Relaxed structures: F-43m AlAs(100) on F-43m BeTe(100)

2 cells of AlAs(100) on 2 of BeTe(100), with [001] along [001]; the film is strained by −0.4% and −0.4% in the plane and +0.4% along its normal. The learned potential PET-MAD placed the film on the substrate, for up to three pairs of terminations. DFT then relaxed up to 6 Å on each side of the interface, with the rest of the substrate held and the rest of the film rigid, and the same atoms of each slab alone.

The interface (14 Al, 14 As, 14 Be and 14 Te atoms), relaxed in r2SCAN+rVV10:
56
Lattice="3.9915 3.9915 0 -3.9915 3.9915 0 0 0 53.76" pbc="T T F"
Te -1.99 3.984 6.845
Be -3.439 3.992 8.604
Be -0.546 3.994 8.61
Te 0 1.996 9.856
Te 0.002 5.991 9.858
Be 1.996 2.022 11.28
Be 1.996 5.963 11.281
Te -1.996 3.992 12.683
Te 1.996 3.992 12.683
Be 0 0 14.095
Be 0 3.991 14.095
Te 0 1.996 15.506
Te 0 5.987 15.506
Be -1.996 1.996 16.917
Be 1.996 1.996 16.917
Te -1.996 3.992 18.328
Te 1.996 3.992 18.328
Be 0 0 19.739
Be 0 3.991 19.739
Te -0.001 1.995 21.135
Te -0.001 5.987 21.149
Be -1.984 1.994 22.546
Be 1.982 1.994 22.545
Te -1.998 3.99 23.951
Te 1.994 3.99 23.951
Be -0.002 4.124 25.364
Be -0.002 7.845 25.364
Te -0.003 1.992 26.644
As -0.002 5.984 26.627
Al -1.853 5.983 28.185
Al 1.848 5.982 28.185
As -1.999 3.987 29.598
As 1.993 3.987 29.598
Al -0.003 0.012 31.02
Al -0.003 3.973 31.02
As -0.004 1.993 32.45
As -0.003 5.984 32.43
Al 1.992 1.993 33.861
Al 1.992 5.984 33.861
As -1.999 3.989 35.283
As 1.992 3.989 35.283
Al -0.003 3.989 36.706
Al 3.988 3.989 36.706
As -0.003 1.993 38.128
As -0.003 5.984 38.128
Al 1.992 1.993 39.551
Al 1.992 5.984 39.551
As -1.999 3.989 40.973
As 1.992 3.989 40.973
Al 0.02 3.994 42.386
Al 3.965 3.996 42.391
As -0.005 2.003 43.825
As -0.001 5.986 43.817
Al -2.002 2.523 45.146
Al -1.996 5.479 45.141
As -2.023 4.003 46.939

The strained slab of F-43m AlAs(100) alone (14 Al and 14 As atoms), relaxed in r2SCAN+rVV10:
28
Lattice="3.9915 3.9915 0 -3.9915 3.9915 0 0 0 33.6" pbc="T T F"
As -0.005 5.961 6.564
Al -1.471 5.983 8.342
Al 1.46 5.983 8.342
As -2.003 3.988 9.675
As 1.994 3.988 9.675
Al -0.005 0.018 11.119
Al -0.005 3.964 11.115
As -0.004 1.993 12.549
As -0.004 5.982 12.526
Al 1.992 1.993 13.955
Al 1.991 5.984 13.955
As -2 3.989 15.378
As 1.991 3.989 15.378
Al -0.004 3.989 16.8
Al 3.987 3.989 16.8
As -0.004 1.993 18.223
As -0.004 5.984 18.223
Al 1.992 1.993 19.645
Al 1.991 5.984 19.645
As -2 3.989 21.068
As 1.991 3.989 21.068
Al 0.019 3.994 22.48
Al 3.964 3.996 22.486
As -0.006 2.003 23.92
As -0.002 5.986 23.912
Al -2.003 2.523 25.24
Al -1.997 5.479 25.236
As -2.024 4.003 27.033

The interface (14 Al, 14 As, 14 Be and 14 Te atoms), relaxed in r2SCAN+rVV10:
56
Lattice="3.9915 3.9915 0 -3.9915 3.9915 0 0 0 50.4" pbc="T T F"
Te -1.991 3.789 6.731
Te 1.998 4.192 6.733
Be -1.915 5.987 6.976
Be 0.003 0.01 8.195
Be 0.004 3.984 8.198
Te -0.015 5.99 9.645
Te 0.015 1.995 9.654
Be -1.996 1.996 11.051
Be 1.996 1.996 11.051
Te -1.996 3.992 12.462
Te 1.996 3.992 12.462
Be 0 0 13.873
Be 0 3.991 13.873
Te 0 1.996 15.285
Te 0 5.987 15.285
Be -1.996 1.996 16.696
Be 1.996 1.996 16.696
Te -1.996 3.992 18.107
Te 1.996 3.992 18.107
Be 0 3.99 19.515
Be 0 7.981 19.505
Te -0.001 1.985 20.913
Te -0.001 5.993 20.913
Be -1.997 5.984 22.321
Be 1.995 5.984 22.321
Te -1.917 3.988 23.715
Te 1.913 3.988 23.715
Be -0.002 3.988 25.298
Al -0.002 7.979 25.356
As -0.003 2.107 26.542
As -0.002 5.868 26.543
Al 1.993 1.993 27.974
Al 1.993 5.984 27.974
As -2.009 3.988 29.392
As 2.002 3.988 29.392
Al -0.003 3.989 30.807
Al 3.988 3.989 30.818
As -0.003 1.993 32.233
As -0.003 5.985 32.233
Al 1.992 1.993 33.656
Al 1.992 5.985 33.656
As -1.999 3.989 35.078
As 1.992 3.989 35.078
Al -0.003 3.989 36.501
Al 3.988 3.989 36.501
As -0.003 1.993 37.923
As -0.003 5.985 37.923
Al 1.992 1.993 39.346
Al 1.992 5.985 39.346
As -1.999 4.003 40.76
As 1.993 3.975 40.763
Al -0.001 0.003 42.215
Al -0.005 3.996 42.216
Al 1.99 2.002 43.548
As -0.296 1.998 43.693
As 0.287 5.991 43.696

The strained slab of F-43m AlAs(100) alone (14 Al and 14 As atoms), relaxed in r2SCAN+rVV10:
28
Lattice="3.9915 3.9915 0 -3.9915 3.9915 0 0 0 30.24" pbc="T T F"
As -0.003 2.282 6.487
As -0.002 5.696 6.488
Al 3.987 3.989 6.565
Al 1.993 1.993 7.987
Al 1.993 5.985 7.988
As -2.011 3.989 9.437
As 2.005 3.989 9.437
Al -0.003 3.989 10.847
Al 3.989 3.989 10.863
As -0.004 1.993 12.274
As -0.004 5.985 12.274
Al 1.991 1.993 13.697
Al 1.991 5.985 13.697
As -2 3.989 15.119
As 1.991 3.989 15.119
Al -0.004 3.989 16.542
Al 3.987 3.989 16.542
As -0.004 1.993 17.964
As -0.004 5.985 17.964
Al 1.991 1.993 19.386
Al 1.991 5.985 19.386
As -2 4.004 20.801
As 1.992 3.975 20.804
Al -0.002 0.003 22.256
Al -0.006 3.996 22.257
Al 1.989 2.002 23.589
As -0.297 1.998 23.733
As 0.286 5.991 23.737
